Relaxed structures from a DFT study of an O vacancy near the interface of Al2O3 on GaN(0001)

They can include metastable forms and reference structures, such as a clean host or a free molecule. Learned potentials proposed many of the starting structures, and made any amorphous part.

A periodic cell (Al104Ga150H8N150O157, charge +1, net moment 1 μB), relaxed in HSE06:
569
Lattice="11.037 11.47 0 -11.92 11.47 0 -0.3313 -0.3754 23.6772" pbc="T T T"
N 0.793 10.078 0.02
N -4.047 16.973 0.041
N 0.363 21.569 0.048
N 2.542 4.012 0.068
N -0.516 4.776 0.132
N -3.615 5.491 0.055
N -3.169 13.926 0.112
N 8.305 13.925 0.13
N 2.089 15.465 0.07
N -0.957 16.258 0.119
N 0.346 1.693 0.203
N 4.761 6.273 0.184
N -4.529 8.554 0.16
N 6.974 8.559 0.152
N -7.579 9.368 0.186
N 3.913 9.361 0.193
N -5.379 11.645 0.241
N 6.103 11.64 0.234
N -0.105 13.153 0.191
N 4.304 17.734 0.167
N 1.69 7.062 0.266
N -1.445 7.835 0.295
N -2.324 10.884 0.273
N 9.17 10.898 0.277
N 1.246 18.533 0.253
N -1.861 19.309 0.279
Ga 2.542 10.62 0.732
Ga 4.714 12.944 0.664
Ga -6.752 12.962 0.678
Ga -9.752 13.677 0.701
Ga 1.715 13.656 0.696
Ga -4.552 15.211 0.673
Ga 6.915 15.204 0.683
Ga 3.869 15.938 0.748
Ga -0.995 3.01 0.784
Ga 1.235 5.24 0.8
Ga -1.894 6.001 0.803
Ga -4.924 6.748 0.774
Ga 3.484 7.572 0.829
Ga 0.336 8.35 0.828
Ga -5.815 9.832 0.83
Ga 5.675 9.827 0.831
Ga -8.926 10.637 0.753
Ga -0.514 11.33 0.787
Ga -3.614 12.201 0.849
Ga -1.439 14.481 0.77
Ga -7.599 15.942 0.754
Ga 0.79 16.711 0.797
Ga -2.333 17.48 0.797
Ga -5.351 18.224 0.777
Ga 3.042 19.045 0.819
Ga -0.09 19.832 0.834
Ga -0.944 22.817 0.808
Ga -2.802 9.084 0.885
Ga 8.698 9.089 0.877
Ga 7.863 12.197 0.855
N 2.117 2.208 2.675
N -0.975 2.973 2.731
N 4.311 4.494 2.718
N 1.232 5.263 2.745
N -4.951 6.786 2.734
N 6.536 6.79 2.736
N -8.935 10.627 2.715
N 2.539 10.621 2.699
N -0.526 11.373 2.732
N -6.732 12.918 2.669
N 4.74 12.911 2.656
N 1.67 13.671 2.667
N -1.417 14.446 2.722
N -4.519 15.203 2.677
N 6.95 15.197 2.677
N 3.863 15.959 2.709
N 0.788 16.733 2.74
N -2.303 17.49 2.75
N -0.963 22.848 2.747
N -1.867 6.014 2.755
N 3.439 7.564 2.764
N 0.352 8.33 2.766
N -2.761 9.092 2.809
N 8.728 9.093 2.801
N -5.833 9.857 2.766
N 5.65 9.855 2.765
N -3.63 12.164 2.777
N 7.848 12.16 2.78
N 2.996 19.034 2.756
N -0.085 19.803 2.769
Ga -8.485 12.411 3.345
Ga 2.988 12.404 3.335
Ga -6.275 14.69 3.334
Ga 5.194 14.684 3.329
Ga 0.359 1.701 3.362
Ga 2.554 3.98 3.363
Ga -0.534 4.752 3.386
Ga -3.64 5.499 3.359
Ga 4.768 6.276 3.361
Ga 1.672 7.045 3.391
Ga -1.423 7.804 3.386
Ga -4.527 8.568 3.405
Ga 6.962 8.571 3.405
Ga -7.61 9.358 3.375
Ga 3.869 9.359 3.37
Ga 0.793 10.111 3.395
Ga -2.301 10.885 3.396
Ga 9.182 10.884 3.398
Ga -5.411 11.657 3.367
Ga 6.065 11.656 3.365
Ga -0.09 13.166 3.352
Ga -3.192 13.956 3.371
Ga 8.284 13.955 3.369
Ga 2.106 15.444 3.357
Ga -0.977 16.222 3.386
Ga -4.074 16.972 3.362
Ga 4.319 17.741 3.358
Ga 1.232 18.514 3.393
Ga -1.859 19.276 3.39
Ga 0.357 21.583 3.403
N 0.348 1.692 5.32
N 2.542 3.984 5.325
N -0.536 4.75 5.34
N -3.636 5.513 5.312
N 4.76 6.292 5.317
N 1.664 7.042 5.341
N -1.419 7.807 5.339
N -4.519 8.585 5.35
N 6.967 8.587 5.348
N -7.615 9.352 5.327
N 3.864 9.357 5.324
N 0.78 10.104 5.342
N -2.299 10.881 5.346
N 9.184 10.877 5.345
N -5.405 11.65 5.317
N 6.074 11.652 5.316
N -8.496 12.405 5.306
N 2.978 12.405 5.296
N -0.098 13.161 5.312
N -3.184 13.94 5.331
N 8.295 13.941 5.324
N -6.277 14.696 5.298
N 5.196 14.692 5.29
N 2.094 15.451 5.318
N -0.982 16.219 5.342
N -4.073 16.988 5.317
N 4.312 17.755 5.313
N 1.219 18.51 5.342
N -1.861 19.277 5.343
N 0.341 21.572 5.346
Ga 4.317 4.502 5.929
Ga -4.954 6.791 5.949
Ga -6.733 12.917 5.946
Ga 4.739 12.917 5.94
Ga 6.958 15.205 5.949
Ga 3.869 15.964 5.926
Ga -0.089 -0.087 5.987
Ga 2.104 2.201 5.972
Ga -0.973 2.963 5.969
Ga 1.224 5.261 5.983
Ga -1.873 6.022 5.957
Ga 6.53 6.797 5.954
Ga 3.43 7.567 5.95
Ga 0.342 8.318 5.981
Ga -2.739 9.09 5.967
Ga 8.743 9.091 5.978
Ga -5.849 9.87 5.96
Ga 5.634 9.867 5.954
Ga -8.936 10.625 5.972
Ga 2.541 10.629 5.967
Ga -0.534 11.385 5.985
Ga -3.638 12.15 5.962
Ga 7.849 12.152 5.952
Ga 1.657 13.668 5.968
Ga -1.414 14.432 5.976
Ga -4.515 15.21 5.956
Ga 0.779 16.728 5.986
Ga -2.312 17.494 5.97
Ga 2.987 19.032 5.951
Ga -0.101 19.789 5.987
N 2.095 2.199 7.937
N -0.968 2.954 7.929
N -4.078 3.735 7.903
N 4.313 4.517 7.878
N -1.88 6.017 7.908
N -4.948 6.807 7.897
N 6.535 6.819 7.904
N -8.06 7.565 7.903
N 3.422 7.576 7.905
N 0.344 8.308 7.939
N -2.725 9.088 7.919
N 8.755 9.09 7.932
N -5.856 9.882 7.911
N 5.629 9.88 7.904
N -8.951 10.62 7.922
N 2.526 10.631 7.918
N -12 11.369 7.942
N -0.526 11.375 7.943
N -3.642 12.138 7.92
N 7.856 12.142 7.902
N -6.747 12.921 7.895
N 4.725 12.921 7.888
N 1.645 13.667 7.931
N -1.408 14.421 7.941
N -4.513 15.214 7.911
N 3.863 15.972 7.874
N -2.322 17.493 7.925
N -0.104 19.78 7.944
N 1.214 5.262 7.959
N 0.766 16.728 7.96
Ga -2.747 2.454 8.533
Ga 2.568 3.983 8.531
Ga -6.72 6.29 8.487
Ga 4.765 6.307 8.495
Ga -4.513 8.613 8.508
Ga 6.971 8.618 8.527
Ga -7.623 9.354 8.539
Ga 3.857 9.37 8.528
Ga 6.075 11.678 8.521
Ga -3.19 13.922 8.535
Ga -6.292 14.701 8.504
Ga 5.184 14.698 8.509
Ga 2.117 15.445 8.537
Ga 0.336 1.668 8.604
Ga -0.58 4.747 8.562
Ga -3.643 5.521 8.55
Ga 1.676 7.054 8.576
Ga -1.422 7.785 8.566
Ga -10.696 10.081 8.609
Ga 0.782 10.084 8.597
Ga -2.295 10.878 8.565
Ga 9.189 10.88 8.575
Ga -5.422 11.671 8.567
Ga -8.497 12.391 8.565
Ga 2.974 12.404 8.574
Ga -0.1 13.137 8.624
Ga -1.025 16.218 8.577
Ga -4.088 17.005 8.566
Ga 1.226 18.524 8.573
Ga -1.863 19.261 8.591
N -6.708 6.301 10.415
N 4.774 6.336 10.427
N -4.509 8.66 10.443
N -6.301 14.719 10.439
N -2.743 2.462 10.473
N 2.6 3.98 10.499
N -0.609 4.744 10.535
N -3.671 5.522 10.517
N -1.419 7.75 10.518
N 6.972 8.678 10.472
N -7.637 9.356 10.482
N 3.845 9.395 10.475
N -2.278 10.881 10.513
N 9.212 10.889 10.524
N -5.462 11.721 10.529
N 6.065 11.737 10.457
N -8.521 12.377 10.521
N 2.952 12.405 10.536
N -3.19 13.925 10.474
N 5.176 14.71 10.45
N 2.14 15.444 10.499
N -4.129 17.017 10.537
N 0.326 1.637 10.595
N 1.706 7.024 10.579
N -10.687 10.019 10.577
N 0.791 10.019 10.56
N -0.106 13.101 10.632
N -1.061 16.217 10.557
N 1.242 18.499 10.56
N -1.866 19.233 10.552
Ga 1.211 5.205 11.001
Ga -4.975 6.859 11.048
Ga 5.62 9.971 11.028
Ga -4.536 15.191 11.039
Ga 0.767 16.688 10.997
Ga 2.113 2.195 11.117
Ga -1.012 2.934 11.129
Ga -4.096 3.712 11.06
Ga 4.377 4.563 11.06
Ga 6.496 6.89 11.108
Ga -8 7.568 11.087
Ga 3.495 7.615 11.087
Ga -2.722 9.101 11.064
Ga 8.763 9.122 11.107
Ga -5.866 9.913 11.07
Ga 4.717 12.961 11.14
Ga -1.458 14.399 11.138
Ga 3.916 16.013 11.07
Ga 0.327 8.237 11.223
Ga -8.947 10.597 11.202
Ga 2.518 10.623 11.196
Ga -3.653 12.14 11.165
Ga 7.842 12.151 11.167
Ga -6.81 13.002 11.186
Ga 1.667 13.686 11.204
Ga -1.945 6.019 11.25
Ga -11.995 11.277 11.287
Ga -0.528 11.26 11.276
Ga -2.401 17.499 11.275
Ga -0.113 19.709 11.257
H -3.604 12.083 12.702
H 7.872 12.113 12.71
O 1.016 4.962 12.833
O -4.906 7.334 12.823
O 5.303 10.226 12.843
O 0.656 16.518 12.832
O -7.606 7.437 12.892
O 6.535 7.457 12.892
O 3.985 7.628 12.902
O -2.441 8.937 12.892
O -6.183 9.94 12.886
O -4.616 14.824 12.859
O 6.865 14.804 12.885
O 4.272 16.133 12.937
O -7.073 16.317 12.899
O 1.866 2.344 12.955
O 4.449 13.175 12.992
O -7.258 13.528 12.964
O -2.884 20.466 12.95
O -1.061 2.984 13.085
O -2.418 6.126 13.126
O 0.207 7.838 13.114
O -0.281 10.66 13.075
O -8.926 10.806 13.084
O 2.502 10.874 13.072
O 1.419 13.965 13.052
O -1.532 14.483 13.076
O -2.922 17.63 13.134
O -0.701 22.211 13.096
O -0.231 19.338 13.174
Al -3.36 7.646 13.642
Al 0.607 3.433 13.707
Al 5.298 8.674 13.721
Al -3.795 19.16 13.7
Al -6.199 8.323 13.797
Al 5.161 14.681 13.768
Al -6.29 14.827 13.751
Al 0.055 15.081 13.776
Al -2.738 2.925 13.902
Al 4.123 6.147 13.852
Al 0.873 6.379 13.877
Al 4.114 11.25 13.895
Al -3.208 14.376 13.885
Al 3.576 17.474 13.927
Al 0.397 17.862 13.937
Al -0.952 9.171 14.014
Al -7.343 10.819 13.978
Al -1.368 20.721 14.075
Al 1.098 11.045 14.281
Al -10.35 11.167 14.302
Al -8.888 13.81 14.333
O 2.485 6.221 14.59
Al 2.334 13.866 14.586
O -3.258 12.791 14.712
O -4.542 8.599 14.829
O 8.24 12.838 14.793
O -0.741 16.72 14.813
O 1.977 17.648 14.786
Al -2.027 5.758 14.88
O 6.863 8.653 14.898
O 4.222 9.532 14.942
Al -2.595 17.23 14.908
O -0.204 5.481 14.974
O -6.361 6.778 15.042
O -7.241 9.351 14.995
O -6.37 11.922 14.96
O 3.681 14.98 15.037
O -7.732 15.059 14.974
O -1.889 7.653 15.063
O 5.164 11.967 15.119
O -0.003 12.197 15.147
O -2.334 19.125 15.107
O 0.455 0.811 15.213
O 1.486 3.127 15.233
O -2.479 4.088 15.16
O 0.683 9.531 15.223
O -2.066 10.227 15.178
O 9.442 10.306 15.249
O -8.82 12.185 15.163
O 2.704 12.211 15.175
O -5.226 14.439 15.205
O -2.956 15.514 15.163
O 0.254 21.123 15.226
Al -1.774 11.948 15.319
O 6.247 14.486 15.255
O 4.804 6.699 15.402
Al 9.749 12.046 15.419
O 0.856 14.595 15.367
Al -4.891 12.639 15.562
O -4.468 17.429 15.604
Al 6.638 12.688 15.657
O -3.841 6.017 15.792
Al -3.577 9.673 15.883
Al 7.963 9.655 15.959
Al -5.009 7.324 16.133
Al 6.454 7.325 16.159
Al -3.978 4.283 16.304
Al 2.964 6.633 16.257
Al -4.454 15.695 16.285
O -4.231 11.12 16.526
Al -7.41 12.312 16.473
Al 1.937 17.93 16.541
Al 0.728 2.156 16.605
Al 4.139 9.264 16.637
O 7.296 11.117 16.608
Al 4.111 12.354 16.558
Al 0.151 13.38 16.624
Al -0.645 16.479 16.616
Al 0.148 5.449 16.723
O 1.18 7.021 16.742
Al -7.455 9.133 16.688
Al -7.571 15.436 16.697
O -1.08 1.719 16.776
Al 0.786 8.846 16.841
O -1.616 12.884 16.787
Al 3.922 15.416 16.761
Al -2.012 7.673 16.893
O -8.957 8.201 16.854
O -2.233 17.278 16.907
Al 0.517 20.623 16.883
O 0.279 17.872 16.959
O -1.506 6.01 17.133
O 7.95 8.27 17.079
O -3.601 8.35 17.084
Al -2.323 19.063 17.056
O -5.776 12.902 17.173
O -6.206 8.012 17.35
O 5.765 12.962 17.275
O -8.09 13.843 17.268
O 3.223 5.242 17.352
O 5.348 8.149 17.384
O -7.517 10.75 17.438
O 3.39 13.833 17.36
O -5.987 15.976 17.362
O 5.499 16 17.389
O 2.8 16.673 17.426
O -1.164 20.37 17.424
O 0.328 3.863 17.485
O -0.86 8.842 17.472
O 4.024 10.792 17.501
O -0.496 14.968 17.506
O -2.898 3.956 17.765
O -3.402 15.267 17.761
Al -1.954 2.532 18.029
O 1.035 12.724 18.015
Al -2.325 13.909 18.009
Al -4.769 11.85 18.061
Al 6.737 11.849 18.119
O -10.401 12.959 18.125
O 1.563 9.652 18.295
O -9.943 9.899 18.46
O -3.404 12.641 18.736
O 8.098 12.696 18.745
Al -2.857 16.799 18.692
Al -2.363 5.455 18.78
Al -8.577 13.813 18.966
O -2.237 18.624 18.955
Al -6.432 7.676 19.08
Al 5.082 7.701 19.09
Al 1.08 11.33 19.086
Al 2.952 13.794 19.083
Al -1.599 20.866 19.089
Al -1.298 9.193 19.198
O -5.592 10.818 19.232
Al -10.358 11.516 19.186
Al -6.013 16.101 19.186
Al 5.476 16.129 19.221
Al 0.384 3.545 19.342
Al 2.948 5.347 19.348
O -1.836 7.269 19.291
Al -7.403 10.663 19.345
O 5.948 10.803 19.288
O -0.636 10.918 19.284
O -12.087 11.104 19.269
O 1.702 15.106 19.342
O -0.878 2.295 19.429
O 2.215 3.699 19.405
O -6.833 6.005 19.439
O 4.663 6.022 19.37
O 1.637 6.613 19.44
O -7.758 8.824 19.397
O 3.736 8.816 19.409
O -2.835 10.126 19.4
O 8.719 10.15 19.353
Al 4.136 10.652 19.397
Al -0.13 14.912 19.389
O -1.204 16.401 19.432
Al 2.479 16.779 19.378
O -0.754 4.99 19.537
O -1.322 13.61 19.485
O 1.239 18.113 19.467
Al 1.942 8.408 19.647
O 2.952 12.031 19.577
O -8.526 12.089 19.579
Al 1.478 19.928 19.635
O -3.925 5.213 19.737
Al -2.043 11.922 19.661
Al 9.471 12.063 19.686
O -7.069 14.733 19.672
O 4.423 14.744 19.707
O -4.378 16.661 19.703
Al -0.645 18.124 19.773
Al -0.2 6.681 19.948
O -5.012 8.118 19.946
O 6.515 8.109 19.945
Al -4.41 9.716 19.893
Al 7.163 9.684 19.872
O -0.347 19.97 20.026
O 0.15 8.508 20.11
O 1.166 11.112 21.066
O -10.341 11.217 21.132
O 0.567 3.629 21.305
O 3.07 5.172 21.301
O -7.519 10.623 21.31
O 3.994 10.606 21.326
O 0.096 15.088 21.304
O 2.607 16.582 21.296
O -2.589 12.092 21.402
O 8.922 12.136 21.407
O -5.171 13.562 21.357
O 6.311 13.557 21.363
O 2.066 8.603 21.471
O -9.462 8.669 21.454
O 2.955 13.732 21.489
O -6.105 16.254 21.536
O -1.134 17.789 21.527
O -2.505 3.859 21.603
O 7.291 9.756 21.636
Al 2.707 11.895 21.645
O -8.484 13.759 21.555
Al -6.659 14.416 21.563
Al 4.827 14.417 21.588
O -2.946 15.326 21.581
O 5.369 16.247 21.552
Al -3.874 5.131 21.68
O -0.662 6.32 21.66
O -6.675 7.645 21.74
O 4.852 7.643 21.734
O -1.47 9.248 21.717
Al 0.488 9.559 21.747
O -4.271 9.768 21.658
Al -8.752 11.939 21.688
Al -4.307 16.6 21.652
O -3.881 18.394 21.721
O -1.854 20.752 21.74
Al 2.267 3.66 21.841
O -3.489 6.92 21.757
Al 0.046 21.096 21.785
Al -0.847 4.506 21.919
Al -4.869 8.073 21.903
Al 6.655 8.074 21.898
Al -3.556 13.598 21.899
Al 7.918 13.619 21.93
Al 1.792 15.096 21.86
Al -1.305 15.994 21.912
Al 4.495 5.901 22.008
Al -7.835 9.011 22.009
Al 3.674 8.989 22.021
Al 4.03 17.363 21.981
Al -1.876 7.52 22.142
Al -2.724 10.471 22.129
Al 8.802 10.498 22.136
Al -2.27 19.003 22.129
H -0.469 12.762 22.849
H -0.008 1.302 22.861
H 1.358 6.713 22.926
H -5.672 11.237 22.899
H 5.811 11.231 22.893
H 0.908 18.185 22.912
N 2.645 11.975 23.628
N 4.815 14.33 23.647
N -8.82 11.988 23.657
N -6.647 14.342 23.659
